Relaxed point defects in BaPd3Ag2 (P6/mmm)

Each is one defect in a periodic cell, named by the atoms that it adds and removes. Nearby atoms may have rearranged, and its site needn't be the most stable one. Unless it was free, the lattice is the bulk crystal's, which may come from another functional.

One Ba vacancy (Ag18Ba8Pd27), relaxed in r2SCAN:
53
Lattice="-8.4928 -4.9033 0 8.4928 -4.9033 0 0 0 13.258" pbc="T T T"
Ag 0 -6.834 0
Ba -2.831 -4.903 0
Ba 2.831 -4.903 0
Ag -5.919 -3.417 0
Ag 5.919 -3.417 0
Ag 0 -2.972 0
Ag -2.574 -1.486 0
Ag 2.574 -1.486 0
Pd 0 -4.903 2.115
Pd -4.246 -2.452 2.115
Pd 4.246 -2.452 2.115
Pd -1.445 -7.304 2.254
Pd 1.445 -7.304 2.254
Pd -5.603 -4.903 2.254
Pd 5.603 -4.903 2.254
Pd -1.445 -2.503 2.254
Pd 1.445 -2.503 2.254
Ba 0 0 4.128
Ag 0 -6.505 4.422
Ba -2.831 -4.903 4.417
Ba 2.831 -4.903 4.417
Ag -5.633 -3.252 4.422
Ag 0 -3.302 4.422
Ag 5.633 -3.252 4.422
Ag -2.86 -1.651 4.422
Ag 2.86 -1.651 4.422
Pd -1.406 -7.371 6.629
Pd 1.406 -7.371 6.629
Pd -5.68 -4.903 6.629
Pd 0 -4.903 6.629
Pd 5.68 -4.903 6.629
Pd -4.246 -2.452 6.629
Pd 4.246 -2.452 6.629
Pd -1.406 -2.436 6.629
Pd 1.406 -2.436 6.629
Ag 0 -6.505 8.836
Ba -2.831 -4.903 8.841
Ba 2.831 -4.903 8.841
Ag -5.633 -3.252 8.836
Ag 0 -3.302 8.836
Ag 5.633 -3.252 8.836
Ag -2.86 -1.651 8.836
Ag 2.86 -1.651 8.836
Ba 0 0 9.13
Pd -1.445 -7.304 11.004
Pd 1.445 -7.304 11.004
Pd -5.603 -4.903 11.004
Pd 5.603 -4.903 11.004
Pd -1.445 -2.503 11.004
Pd 1.445 -2.503 11.004
Pd 0 -4.903 11.143
Pd -4.246 -2.452 11.143
Pd 4.246 -2.452 11.143

One Pd vacancy (Ag18Ba9Pd26), relaxed in r2SCAN:
53
Lattice="-8.4928 -4.9033 0 8.4928 -4.9033 0 0 0 13.258" pbc="T T T"
Ag -5.662 -6.496 0.075
Ag -5.662 -3.31 0.075
Pd -1.415 -7.355 2.21
Pd 1.432 -7.267 2.21
Pd 4.23 -7.267 2.21
Pd -0.04 -4.903 2.21
Pd 5.702 -4.903 2.21
Pd -1.415 -2.452 2.21
Pd 1.432 -2.54 2.21
Pd 4.23 -2.54 2.21
Ag -5.662 -6.496 4.344
Ag -5.662 -3.31 4.344
Ag -2.828 -8.169 4.424
Ag -0.003 -6.54 4.424
Ba 2.831 -4.903 4.443
Ag -0.003 -3.266 4.424
Ag -2.828 -1.637 4.424
Ba -2.815 -4.903 4.451
Ba 8.477 -4.903 4.451
Pd -1.415 -7.355 6.64
Pd 1.423 -7.377 6.607
Pd -4.254 -7.333 6.607
Pd -5.662 -4.903 6.59
Pd 0.011 -4.903 6.638
Pd 5.651 -4.903 6.638
Pd -4.254 -2.474 6.607
Pd -1.415 -2.452 6.64
Pd 1.423 -2.429 6.607
Ag 0.038 -6.556 8.839
Ag 5.624 -6.556 8.839
Ag -5.662 -6.512 8.839
Ba -2.798 -4.903 8.839
Ba 2.831 -4.903 8.839
Ba 8.46 -4.903 8.839
Ag -5.662 -3.294 8.839
Ag 0.038 -3.25 8.839
Ag 5.624 -3.25 8.839
Pd -1.415 -7.355 11.038
Pd 0.011 -4.903 11.04
Pd 5.651 -4.903 11.04
Pd -1.415 -2.452 11.038
Pd 1.423 -7.377 11.07
Pd -4.254 -7.333 11.07
Pd -5.662 -4.903 11.088
Pd -4.254 -2.474 11.07
Pd 1.423 -2.429 11.07
Ba -2.815 -4.903 13.227
Ba 2.831 -4.903 13.234
Ba 8.477 -4.903 13.227
Ag -2.828 -8.169 13.253
Ag -0.003 -6.54 13.253
Ag -0.003 -3.266 13.253
Ag -2.828 -1.637 13.253

One Ag vacancy (Ag17Ba9Pd27), relaxed in r2SCAN:
53
Lattice="-8.4928 -4.9033 0 8.4928 -4.9033 0 0 0 13.258" pbc="T T T"
Ba 0 -9.539 0
Ba -2.599 -5.037 0
Ba 2.599 -5.037 0
Ag -5.509 -3.357 0
Ag 5.509 -3.357 0
Ag 0 -3.093 0
Ag -2.831 -1.634 0
Ag 2.831 -1.634 0
Pd -1.408 -7.351 2.15
Pd 1.408 -7.351 2.15
Pd -5.659 -4.91 2.223
Pd 0 -4.912 2.15
Pd 5.659 -4.91 2.223
Pd -4.239 -2.451 2.223
Pd 4.239 -2.451 2.223
Pd -1.42 -2.446 2.223
Pd 1.42 -2.446 2.223
Ag -2.804 -8.156 4.41
Ag 2.804 -8.156 4.41
Ag 0 -6.538 4.383
Ba -2.841 -4.897 4.42
Ba 2.841 -4.897 4.42
Ag 0 -3.3 4.41
Ag -2.831 -1.634 4.433
Ag 2.831 -1.634 4.433
Ba 0 -0.012 4.42
Pd -4.234 -7.35 6.629
Pd -1.402 -7.347 6.629
Pd 1.402 -7.347 6.629
Pd 4.234 -7.35 6.629
Pd -5.673 -4.895 6.629
Pd 0 -4.919 6.629
Pd 5.673 -4.895 6.629
Pd -1.414 -2.465 6.629
Pd 1.414 -2.465 6.629
Ag -2.804 -8.156 8.848
Ag 2.804 -8.156 8.848
Ba -2.841 -4.897 8.838
Ba 2.841 -4.897 8.838
Ag 0 -3.3 8.848
Ag -2.831 -1.634 8.825
Ag 2.831 -1.634 8.825
Ba 0 -0.012 8.838
Ag 0 -6.538 8.875
Pd -5.659 -4.91 11.035
Pd 5.659 -4.91 11.035
Pd -4.239 -2.451 11.035
Pd 4.239 -2.451 11.035
Pd -1.42 -2.446 11.035
Pd 1.42 -2.446 11.035
Pd -1.408 -7.351 11.108
Pd 1.408 -7.351 11.108
Pd 0 -4.912 11.108
